Relaxed structures from a DFT study of the etch step (*N)2ZrF2 + HCl(g) → (*N)ZrClF2 + *NH (HCl breaking the Zr-N back bond; once the site has reacted with 1 HF; Zr in place of the reacting Si atom; the site also has a dative bond to *NH; the site also has a dative bond to *NH2) on β-Si3N4(0001) with 6.0 NH2 and 6.0 NH per nm²

They can include metastable forms, forms that only their symmetry keeps from distorting, and reference structures, such as a clean host or a free molecule. Many lattices were held, and may come from another functional. Learned potentials proposed many of the starting structures, and made any amorphous part.

A slab (1 Cl, 2 F, 45 H, 68 N, 44 Si and 1 Zr atoms), relaxed in r2SCAN+rVV10 with the first 60 atoms held:
161
Lattice="13.1581 0 0 -6.5791 11.3953 0 0 0 25" pbc="T T F"
H 10.907 0.976 6
H 6.859 1.361 6
H 1.971 1.461 6
H 4.328 4.775 6
H 0.28 5.159 6
H 8.55 5.26 6
H -2.251 8.573 6
H 6.859 8.958 6
H 1.971 9.058 6
H 4.546 1.866 6.36
H -0.657 2.727 6.36
H 9.269 3.005 6.359
H -2.033 5.664 6.36
H 5.922 6.525 6.36
H 2.689 6.803 6.359
H 4.546 9.463 6.36
H -0.657 10.323 6.36
H -3.89 10.602 6.359
N 8.772 0 7.197
Si 10.487 0.212 7.197
Si 7.731 1.379 7.197
Si 1.52 2.207 7.197
N -0.203 2.392 7.197
N 4.609 2.426 7.197
N 8.752 2.779 7.197
N 2.193 3.798 7.197
Si 3.908 4.011 7.197
Si 1.152 5.177 7.197
Si 8.099 6.006 7.197
N -1.97 6.225 7.197
N 6.376 6.191 7.197
N 2.173 6.577 7.197
N -4.386 7.597 7.197
Si -2.672 7.809 7.197
Si 7.731 8.975 7.197
Si 1.52 9.804 7.197
N -0.203 9.989 7.197
N 4.609 10.023 7.197
N -4.406 10.375 7.197
N 4.386 0 8.649
N 10.985 1.02 8.649
N 1.97 1.372 8.649
N 6.783 1.406 8.649
Si 5.059 1.591 8.649
Si -1.152 2.42 8.649
Si 9.251 3.586 8.649
N -2.193 3.799 8.649
N 4.406 4.818 8.649
N 0.203 5.205 8.649
N 8.549 5.171 8.649
Si -1.52 5.389 8.649
Si 5.427 6.218 8.649
Si 2.672 7.384 8.649
N 4.386 7.597 8.649
N -2.173 8.617 8.649
N 1.97 8.969 8.649
N 6.782 9.003 8.649
Si 5.059 9.188 8.649
Si -1.152 10.017 8.649
Si -3.908 11.183 8.649
N 8.773 0.007 10.118
Si 10.493 0.205 10.106
Si 7.737 1.393 10.101
Si 1.513 2.218 10.089
N -0.219 2.397 10.115
N 4.629 2.419 10.093
N 8.77 2.791 10.102
N 2.196 3.805 10.142
Si 3.92 4 10.111
Si 1.164 5.191 10.095
Si 8.083 6.002 10.1
N -1.959 6.209 10.094
N 6.357 6.174 10.096
N 2.178 6.596 10.095
N 8.772 7.588 10.115
Si -2.669 7.797 10.102
Si 7.738 8.974 10.097
Si 1.505 9.814 10.095
N -0.218 9.986 10.094
N 4.621 10.016 10.095
N -4.393 10.37 10.093
N 2.031 1.356 11.462
Si 2.678 7.427 11.541
N 1.959 8.988 11.544
N 6.795 8.989 11.544
Si 5.085 9.179 11.549
Si -3.887 11.175 11.544
N 10.981 1.004 11.576
N 6.793 1.425 11.552
Si 5.074 1.582 11.552
Si -1.16 2.408 11.578
Si 9.252 3.605 11.56
N 4.391 4.797 11.575
N 0.219 5.215 11.554
N 8.549 5.18 11.552
Si -1.506 5.392 11.555
Si 5.41 6.194 11.559
N 4.393 7.596 11.633
N -2.173 8.592 11.556
Si -1.158 9.988 11.56
N -2.178 3.798 11.679
N -2.173 11.382 11.652
H 2.36 2.012 12.172
H 0.525 1.549 12.766
N 4.521 2.443 12.923
N 8.738 2.729 12.934
N -2.032 6.241 12.941
N 6.427 6.205 12.929
N 2.179 6.599 12.945
N -0.16 9.979 12.944
N 4.571 10.035 12.938
N -4.467 10.362 12.926
Si 10.439 0.186 13.022
Si 7.708 1.366 13.02
N -0.171 2.26 13.048
Si 1.198 5.217 12.971
Si 8.117 6.028 13.005
Si -2.683 7.831 13.043
Si 7.716 8.969 13.018
Si 1.531 9.799 13.015
N 8.741 0 13.125
Si 3.89 4.033 13.068
N -4.387 7.613 13.137
N 2.198 3.885 13.324
H -2.534 5.615 13.575
H 2.964 6.505 13.594
H 6.075 6.852 13.635
H 4.15 9.394 13.613
H -0.515 10.632 13.643
H -0.851 1.777 13.677
H 4.197 1.81 13.651
H 9.254 3.004 13.76
H -4.208 10.813 13.798
H -0.774 5.429 14.298
N 6.73 1.305 14.433
N 0.199 5.162 14.428
N 8.675 5.21 14.432
N 6.74 8.87 14.433
N 2.136 9.024 14.431
N 11.005 0.878 14.49
N 4.409 4.913 14.452
N -2.189 8.513 14.533
H 6.064 2.042 14.618
H 5.389 5.09 14.614
H 1.857 8.076 14.633
H -1.215 8.777 14.601
H 6.052 9.589 14.595
H 8.152 4.401 14.739
H -2.763 9.242 14.934
H 10.581 1.626 15.016
Zr 1.097 3.08 14.951
H 11.675 0.39 15.064
H 0.571 5.749 15.17
H 8.836 5.835 15.214
H 7.18 0.984 15.279
H 3.896 4.734 15.307
H 7.24 8.636 15.282
H 2.16 9.599 15.262
Cl 2.411 1.048 15.405
F -0.599 2.756 15.876
F 2.011 4.127 16.311

A slab (1 Cl, 2 F, 45 H, 68 N, 44 Si and 1 Zr atoms), relaxed in r2SCAN+rVV10 with the first 60 atoms held:
161
Lattice="13.1581 0 0 -6.5791 11.3953 0 0 0 25" pbc="T T F"
H 10.907 0.976 6
H 6.859 1.361 6
H 1.971 1.461 6
H 4.328 4.775 6
H 0.28 5.159 6
H 8.55 5.26 6
H -2.251 8.573 6
H 6.859 8.958 6
H 1.971 9.058 6
H 4.546 1.866 6.36
H -0.657 2.727 6.36
H 9.269 3.005 6.359
H -2.033 5.664 6.36
H 5.922 6.525 6.36
H 2.689 6.803 6.359
H 4.546 9.463 6.36
H -0.657 10.323 6.36
H -3.89 10.602 6.359
N 8.772 0 7.197
Si 10.487 0.212 7.197
Si 7.731 1.379 7.197
Si 1.52 2.207 7.197
N -0.203 2.392 7.197
N 4.609 2.426 7.197
N 8.752 2.779 7.197
N 2.193 3.798 7.197
Si 3.908 4.011 7.197
Si 1.152 5.177 7.197
Si 8.099 6.006 7.197
N -1.97 6.225 7.197
N 6.376 6.191 7.197
N 2.173 6.577 7.197
N -4.386 7.597 7.197
Si -2.672 7.809 7.197
Si 7.731 8.975 7.197
Si 1.52 9.804 7.197
N -0.203 9.989 7.197
N 4.609 10.023 7.197
N -4.406 10.375 7.197
N 4.386 0 8.649
N 10.985 1.02 8.649
N 1.97 1.372 8.649
N 6.783 1.406 8.649
Si 5.059 1.591 8.649
Si -1.152 2.42 8.649
Si 9.251 3.586 8.649
N -2.193 3.799 8.649
N 4.406 4.818 8.649
N 0.203 5.205 8.649
N 8.549 5.171 8.649
Si -1.52 5.389 8.649
Si 5.427 6.218 8.649
Si 2.672 7.384 8.649
N 4.386 7.597 8.649
N -2.173 8.617 8.649
N 1.97 8.969 8.649
N 6.782 9.003 8.649
Si 5.059 9.188 8.649
Si -1.152 10.017 8.649
Si -3.908 11.183 8.649
N 8.773 0.006 10.119
Si 10.492 0.202 10.103
Si 7.736 1.393 10.101
Si 1.512 2.218 10.09
N -0.22 2.401 10.115
N 4.625 2.416 10.091
N 8.769 2.792 10.1
N 2.196 3.806 10.142
Si 3.921 3.998 10.108
Si 1.163 5.191 10.097
Si 8.085 6.003 10.1
N -1.958 6.206 10.098
N 6.361 6.181 10.092
N 2.176 6.596 10.098
N 8.774 7.589 10.123
Si -2.666 7.794 10.103
Si 7.74 8.978 10.1
Si 1.504 9.813 10.096
N -0.219 9.987 10.095
N 4.623 10.014 10.094
N -4.393 10.373 10.092
N 2.012 1.352 11.459
N 6.787 1.429 11.549
Si 2.674 7.427 11.545
N 1.957 8.988 11.545
Si 5.09 9.178 11.548
N 10.981 0.998 11.573
Si 5.065 1.578 11.552
Si -1.16 2.401 11.576
Si 9.252 3.602 11.559
N 4.409 4.797 11.564
N 0.219 5.208 11.56
N 8.55 5.179 11.552
Si -1.506 5.388 11.562
Si 5.415 6.201 11.553
N 4.391 7.597 11.632
N -2.167 8.589 11.557
N 6.803 9.001 11.552
Si -1.162 9.991 11.56
Si -3.901 11.179 11.551
N -2.177 3.792 11.686
N -2.182 11.379 11.655
H 2.269 1.996 12.207
H 0.372 1.41 12.896
N 4.522 2.436 12.926
N 8.738 2.723 12.933
N -2.031 6.239 12.949
N 6.434 6.227 12.917
N -0.166 9.969 12.944
N 4.576 10.038 12.933
N -4.469 10.371 12.939
Si 10.429 0.177 13.014
Si 7.7 1.362 13.015
Si 1.197 5.21 12.978
Si 8.12 6.026 13.005
N 2.167 6.603 12.953
Si -2.674 7.837 13.037
Si 7.723 8.973 13.029
Si 1.524 9.794 13.017
N -0.207 2.244 13.076
Si 3.916 4.036 13.052
N 2.152 11.391 13.123
N -4.378 7.61 13.173
N 2.224 3.893 13.295
H 4.141 1.802 13.625
H -2.545 5.617 13.579
H 2.956 6.505 13.597
H 6.081 6.877 13.62
H 4.181 9.399 13.625
H -0.533 10.606 13.65
H -0.963 1.933 13.723
H 9.376 2.869 13.706
H -3.924 10.586 13.768
N 6.724 1.302 14.428
N 4.436 4.925 14.428
N 0.221 5.082 14.449
N 8.666 5.189 14.422
H -0.764 5.311 14.352
N -2.229 8.706 14.448
N 6.729 8.866 14.436
N 2.129 9.026 14.435
N 10.913 0.911 14.491
H 6.054 2.035 14.606
H 8.227 4.301 14.627
H 5.42 5.103 14.566
H 1.858 8.078 14.644
H 6.071 9.614 14.605
H -1.252 8.854 14.65
F 2.205 1.299 14.772
Zr 1.236 2.986 14.904
H 11.685 0.562 15.04
H 10.258 1.365 15.109
H 0.581 5.666 15.201
H 7.168 0.977 15.276
H 3.956 4.697 15.292
H 8.675 5.771 15.251
H -2.758 8.494 15.282
H 7.229 8.633 15.284
H 2.172 9.604 15.263
F 2.336 3.884 16.236
Cl -0.581 2.583 16.523

A slab (1 Cl, 2 F, 45 H, 68 N, 44 Si and 1 Zr atoms), relaxed in r2SCAN+rVV10 with the first 60 atoms held:
161
Lattice="13.1581 0 0 -6.5791 11.3953 0 0 0 25" pbc="T T F"
H 10.907 0.976 6
H 6.859 1.361 6
H 1.971 1.461 6
H 4.328 4.775 6
H 0.28 5.159 6
H 8.55 5.26 6
H -2.251 8.573 6
H 6.859 8.958 6
H 1.971 9.058 6
H 4.546 1.866 6.36
H -0.657 2.727 6.36
H 9.268 3.005 6.359
H -2.033 5.664 6.36
H 5.922 6.525 6.36
H 2.69 6.803 6.359
H 4.546 9.463 6.36
H -0.657 10.323 6.36
H -3.89 10.602 6.359
N 8.772 0 7.197
Si 10.487 0.212 7.197
Si 7.731 1.378 7.197
Si 1.52 2.207 7.197
N -0.203 2.392 7.197
N 4.609 2.426 7.197
N 8.752 2.779 7.197
N 2.193 3.798 7.197
Si 3.908 4.011 7.197
Si 1.152 5.177 7.197
Si 8.099 6.006 7.197
N -1.97 6.225 7.197
N 6.376 6.19 7.197
N 2.173 6.577 7.197
N -4.386 7.597 7.197
Si -2.672 7.809 7.197
Si 7.731 8.975 7.197
Si 1.52 9.804 7.197
N -0.203 9.989 7.197
N 4.609 10.023 7.197
N -4.406 10.375 7.197
N 4.386 0 8.649
N 10.985 1.02 8.649
N 1.97 1.372 8.649
N 6.782 1.406 8.649
Si 5.059 1.591 8.649
Si -1.152 2.42 8.649
Si 9.251 3.586 8.649
N -2.193 3.798 8.649
N 4.406 4.818 8.649
N 0.203 5.205 8.649
N 8.549 5.171 8.649
Si -1.52 5.39 8.649
Si 5.427 6.218 8.649
Si 2.672 7.384 8.649
N 4.386 7.597 8.649
N -2.173 8.617 8.649
N 1.97 8.969 8.649
N 6.782 9.003 8.649
Si 5.059 9.188 8.649
Si -1.152 10.017 8.649
Si -3.908 11.183 8.649
N 8.773 0.006 10.121
Si 10.493 0.201 10.104
Si 7.736 1.394 10.101
Si 1.512 2.218 10.091
N -0.221 2.402 10.115
N 4.624 2.415 10.091
N 8.769 2.792 10.099
N 2.196 3.806 10.143
Si 3.92 3.997 10.108
Si 1.163 5.191 10.097
Si 8.085 6.003 10.1
N -1.958 6.206 10.098
N 6.361 6.181 10.092
N 2.177 6.596 10.097
N 8.774 7.589 10.124
Si -2.666 7.795 10.103
Si 7.741 8.977 10.1
Si 1.504 9.813 10.096
N -0.219 9.988 10.095
N 4.623 10.014 10.095
N -4.394 10.374 10.092
N 2.005 1.352 11.461
N 6.786 1.431 11.549
Si 2.676 7.426 11.545
N 1.954 8.986 11.546
Si 5.091 9.177 11.548
N 10.984 0.995 11.575
Si 5.063 1.577 11.552
Si -1.16 2.4 11.575
Si 9.251 3.601 11.559
N 4.41 4.796 11.565
N 0.219 5.209 11.56
N 8.55 5.177 11.552
Si -1.506 5.389 11.562
Si 5.417 6.199 11.554
N 4.393 7.596 11.632
N -2.166 8.589 11.557
N 6.804 9 11.552
Si -1.163 9.993 11.56
Si -3.904 11.18 11.553
N -2.177 3.792 11.686
N -2.185 11.38 11.654
H 2.248 1.993 12.215
H 0.331 1.395 12.942
N 4.519 2.434 12.927
N 8.741 2.721 12.933
N -2.031 6.238 12.95
N 6.436 6.225 12.919
N -0.169 9.98 12.944
N 4.577 10.036 12.932
N -4.47 10.371 12.942
Si 10.431 0.175 13.016
Si 7.7 1.362 13.014
Si 1.198 5.211 12.977
Si 8.123 6.024 13.008
N 2.176 6.597 12.951
Si -2.672 7.836 13.037
Si 7.724 8.971 13.03
Si 1.521 9.794 13.018
N -0.22 2.254 13.086
Si 3.915 4.034 13.052
N 2.153 11.391 13.129
N -4.376 7.608 13.175
N 2.222 3.891 13.297
H 4.131 1.8 13.621
H -2.552 5.616 13.575
H 2.968 6.494 13.592
H 6.084 6.877 13.621
H 4.183 9.397 13.626
H -0.529 10.629 13.643
H -0.992 1.997 13.735
H 9.418 2.816 13.683
H -3.914 10.575 13.767
H -0.763 5.318 14.345
N 6.72 1.3 14.425
N 4.436 4.925 14.426
N 0.222 5.092 14.448
N 8.68 5.185 14.417
N -2.226 8.707 14.447
N 6.727 8.861 14.435
N 2.123 9.019 14.434
N 10.884 0.931 14.494
H 6.048 2.034 14.598
H 8.277 4.277 14.607
H 5.419 5.102 14.565
H 1.859 8.066 14.629
H -1.248 8.868 14.635
H 6.072 9.61 14.607
F 2.197 1.307 14.786
Zr 1.239 3 14.915
H 11.692 0.649 15.031
H 10.173 1.249 15.135
H 0.579 5.683 15.196
H 7.161 0.981 15.276
H 3.953 4.703 15.291
H 8.689 5.751 15.257
H -2.735 8.468 15.287
H 7.228 8.624 15.282
H 2.154 9.588 15.268
F 2.333 3.904 16.244
Cl -0.593 2.609 16.521

A slab (1 Cl, 2 F, 45 H, 68 N, 44 Si and 1 Zr atoms), relaxed in r2SCAN+rVV10 with the first 60 atoms held:
161
Lattice="13.1581 0 0 -6.5791 11.3953 0 0 0 25" pbc="T T F"
H 10.907 0.976 6
H 6.859 1.361 6
H 1.971 1.461 6
H 4.328 4.775 6
H 0.28 5.159 6
H 8.55 5.26 6
H -2.251 8.573 6
H 6.859 8.958 6
H 1.971 9.058 6
H 4.546 1.866 6.36
H -0.657 2.727 6.36
H 9.269 3.005 6.359
H -2.033 5.664 6.36
H 5.922 6.525 6.36
H 2.689 6.803 6.359
H 4.546 9.463 6.36
H -0.657 10.323 6.36
H -3.89 10.602 6.359
N 8.772 0 7.197
Si 10.487 0.212 7.197
Si 7.731 1.379 7.197
Si 1.52 2.207 7.197
N -0.203 2.392 7.197
N 4.609 2.426 7.197
N 8.752 2.779 7.197
N 2.193 3.798 7.197
Si 3.908 4.011 7.197
Si 1.152 5.177 7.197
Si 8.099 6.006 7.197
N -1.97 6.225 7.197
N 6.376 6.191 7.197
N 2.173 6.577 7.197
N -4.386 7.597 7.197
Si -2.672 7.809 7.197
Si 7.731 8.975 7.197
Si 1.52 9.804 7.197
N -0.203 9.989 7.197
N 4.609 10.023 7.197
N -4.406 10.375 7.197
N 4.386 0 8.649
N 10.985 1.02 8.649
N 1.97 1.372 8.649
N 6.783 1.406 8.649
Si 5.059 1.591 8.649
Si -1.152 2.42 8.649
Si 9.251 3.586 8.649
N -2.193 3.799 8.649
N 4.406 4.818 8.649
N 0.203 5.205 8.649
N 8.549 5.171 8.649
Si -1.52 5.389 8.649
Si 5.427 6.218 8.649
Si 2.672 7.384 8.649
N 4.386 7.597 8.649
N -2.173 8.617 8.649
N 1.97 8.969 8.649
N 6.782 9.003 8.649
Si 5.059 9.188 8.649
Si -1.152 10.017 8.649
Si -3.908 11.183 8.649
Si 10.483 0.203 10.097
Si 7.724 1.39 10.107
Si 1.52 2.227 10.092
N -0.211 2.432 10.083
N 4.618 2.406 10.089
N 8.748 2.792 10.098
Si 1.157 5.208 10.146
Si 8.094 6.004 10.099
N -2.019 6.199 10.072
N 6.383 6.224 10.072
N 2.2 6.585 10.09
N -4.383 7.592 10.137
Si -2.672 7.804 10.097
Si 7.74 8.975 10.094
Si 1.512 9.795 10.102
N -0.208 9.967 10.09
N 4.614 10.018 10.087
N -4.377 10.351 10.076
N 2.184 11.393 10.136
N 2.201 3.827 10.242
Si 3.951 4.006 10.167
N 2.06 1.329 11.416
N 10.986 1.005 11.541
Si 5.039 1.533 11.533
Si -1.16 2.394 11.546
Si -1.627 5.379 11.535
Si 5.472 6.242 11.544
Si 2.739 7.395 11.529
N 1.966 8.938 11.55
N 6.813 9.055 11.547
Si 5.101 9.214 11.544
Si -3.88 11.158 11.52
N 6.772 1.426 11.563
Si 9.218 3.584 11.571
N 4.595 4.756 11.615
N 8.512 5.171 11.571
N 0.116 5.366 11.605
N 4.429 7.617 11.612
N -2.133 8.567 11.558
Si -1.119 9.965 11.568
N -2.164 11.328 11.642
N 10.949 3.773 11.655
H 2.467 1.935 12.13
H 0.437 1.388 12.79
N 4.305 2.359 12.842
N -0.157 2.206 12.914
N -2.12 6.218 12.927
N 6.453 6.364 12.919
N 2.271 6.468 12.874
N -0.103 10.009 12.942
N 4.615 10.087 12.925
N -4.446 10.406 12.947
Si 10.491 0.247 13.02
Si 7.714 1.309 13.02
N 8.709 2.715 12.958
Si 8.128 6.071 13.018
Si -2.696 7.844 13.026
Si 7.718 9.02 13.026
Si 1.597 9.787 13.015
H 0.461 2.975 13.13
Si 0.666 6.057 13.063
N 2.216 11.381 13.137
Si 4.644 3.996 13.225
N -4.391 7.659 13.159
H 2.967 5.899 13.411
H 9.479 2.638 13.63
H 6.958 3.678 13.615
H -2.569 5.602 13.61
H 6.102 7.036 13.6
H -0.423 10.746 13.576
H 4.298 1.774 13.673
H 4.297 9.454 13.654
H -3.773 10.492 13.7
N 6.107 3.88 14.132
N 0.05 7.159 14.139
N 6.702 1.161 14.415
N 10.873 1.179 14.408
N 3.634 4.703 14.373
N 8.741 5.289 14.434
N 6.741 8.949 14.449
N 2.205 9.003 14.423
H 11.788 1.612 14.467
H 2.568 8.062 14.47
N -2.281 8.667 14.472
H -0.846 7.127 14.588
H 0.711 7.797 14.578
H -1.422 9.18 14.59
H 6.275 2.04 14.721
H 8.517 4.339 14.682
H 6.277 4.718 14.669
H 6.179 9.76 14.667
Cl 0.438 4.368 14.907
H -3.007 8.923 15.121
H 7.174 0.716 15.193
H 2.499 9.563 15.209
H 10.473 0.913 15.295
H 8.825 5.877 15.251
H 7.228 8.62 15.273
Zr 2.659 4.858 15.954
F 2.753 6.724 16.504
F 3.208 3.55 17.273

A slab (1 Cl, 2 F, 45 H, 68 N, 44 Si and 1 Zr atoms), relaxed in r2SCAN+rVV10 with the first 60 atoms held:
161
Lattice="13.1581 0 0 -6.5791 11.3953 0 0 0 25" pbc="T T F"
H 10.907 0.976 6
H 6.859 1.361 6
H 1.971 1.461 6
H 4.328 4.775 6
H 0.28 5.159 6
H 8.55 5.26 6
H -2.251 8.573 6
H 6.859 8.958 6
H 1.971 9.058 6
H 4.546 1.866 6.36
H -0.657 2.727 6.36
H 9.269 3.005 6.359
H -2.033 5.664 6.36
H 5.922 6.525 6.36
H 2.689 6.803 6.359
H 4.546 9.463 6.36
H -0.657 10.323 6.36
H -3.89 10.602 6.359
N 8.772 0 7.197
Si 10.487 0.212 7.197
Si 7.731 1.379 7.197
Si 1.52 2.207 7.197
N -0.203 2.392 7.197
N 4.609 2.426 7.197
N 8.752 2.779 7.197
N 2.193 3.798 7.197
Si 3.908 4.011 7.197
Si 1.152 5.177 7.197
Si 8.099 6.006 7.197
N -1.97 6.225 7.197
N 6.376 6.191 7.197
N 2.173 6.577 7.197
N -4.386 7.597 7.197
Si -2.672 7.809 7.197
Si 7.731 8.975 7.197
Si 1.52 9.804 7.197
N -0.203 9.989 7.197
N 4.609 10.023 7.197
N -4.406 10.375 7.197
N 4.386 0 8.649
N 10.985 1.02 8.649
N 1.97 1.372 8.649
N 6.783 1.406 8.649
Si 5.059 1.591 8.649
Si -1.152 2.42 8.649
Si 9.251 3.586 8.649
N -2.193 3.799 8.649
N 4.406 4.818 8.649
N 0.203 5.205 8.649
N 8.549 5.171 8.649
Si -1.52 5.389 8.649
Si 5.427 6.218 8.649
Si 2.672 7.384 8.649
N 4.386 7.597 8.649
N -2.173 8.617 8.649
N 1.97 8.969 8.649
N 6.782 9.003 8.649
Si 5.059 9.188 8.649
Si -1.152 10.017 8.649
Si -3.908 11.183 8.649
N 8.775 0.006 10.117
Si 10.494 0.199 10.103
Si 7.741 1.392 10.099
Si 1.505 2.213 10.095
N -0.221 2.4 10.099
N 4.636 2.415 10.097
N 8.757 2.797 10.096
Si 3.923 3.994 10.101
Si 1.162 5.183 10.094
Si 8.086 6.006 10.102
N -1.956 6.211 10.097
N 6.359 6.194 10.095
N 2.177 6.592 10.098
N -4.384 7.592 10.126
Si -2.665 7.795 10.103
Si 7.74 8.981 10.102
Si 1.509 9.815 10.095
N -0.216 9.983 10.093
N 4.62 10.008 10.097
N -4.393 10.376 10.095
N 2.203 3.801 10.153
N 2.014 1.35 11.465
Si 5.084 1.559 11.546
N 0.215 5.175 11.538
N 1.973 8.998 11.545
N 10.983 1.002 11.558
N 6.801 1.409 11.553
Si -1.17 2.412 11.558
Si 9.238 3.605 11.559
N 4.424 4.804 11.558
N 8.528 5.179 11.558
Si -1.506 5.382 11.559
Si 5.425 6.218 11.561
Si 2.651 7.418 11.552
N -2.168 8.592 11.557
N 6.8 9.007 11.559
Si 5.082 9.184 11.559
Si -1.151 9.984 11.561
Si -3.899 11.179 11.557
N 10.955 3.8 11.655
N 4.376 7.595 11.668
N -2.176 11.371 11.66
H 2.21 1.983 12.24
N 4.574 2.426 12.929
N 8.735 2.728 12.941
N 6.42 6.22 12.947
N -1.988 6.255 12.946
N 2.06 6.585 12.929
N -0.144 9.978 12.942
N 4.588 10.059 12.94
Si 10.479 0.222 13.025
Si 7.717 1.356 13.022
N -0.216 2.478 12.976
Si 3.956 4.003 13.006
Si 1.151 5.125 12.979
Si 8.119 6.016 13.023
Si -2.671 7.824 13.031
Si 7.728 8.976 13.031
Si 1.55 9.806 13.017
N -4.437 10.368 12.964
H 0.46 1.736 13.113
N 8.775 0.002 13.164
N -4.38 7.606 13.175
N 2.288 3.912 13.361
H 9.475 2.722 13.641
H -2.392 5.634 13.648
H 6.106 6.915 13.627
H -0.496 10.643 13.631
H 4.207 1.818 13.658
H 2.694 6.726 13.708
H 4.223 9.425 13.65
H -3.732 10.383 13.699
H -0.808 2.542 13.796
N 6.734 1.247 14.431
N 8.691 5.184 14.426
N -2.244 8.725 14.435
N 6.723 8.864 14.437
N 2.124 9.005 14.444
N 10.885 1.066 14.483
N 0.332 5.098 14.541
H 6.011 1.917 14.642
H 8.356 4.243 14.581
H -0.466 4.478 14.619
N 4.435 4.647 14.583
H -1.271 8.925 14.612
H 6.116 9.651 14.62
H 4.419 5.656 14.694
H 1.677 8.148 14.737
H 11.821 1.045 14.869
H 5.345 4.344 14.917
H 0.041 6.004 14.893
H 10.221 0.916 15.232
H 2.243 9.621 15.238
H 7.181 0.902 15.268
H 8.662 5.728 15.279
H -2.737 8.478 15.282
H 7.241 8.625 15.274
Zr 2.228 3.824 15.453
F 3.41 2.286 15.719
Cl 0.383 2.516 16.422
F 2.489 5.413 16.527
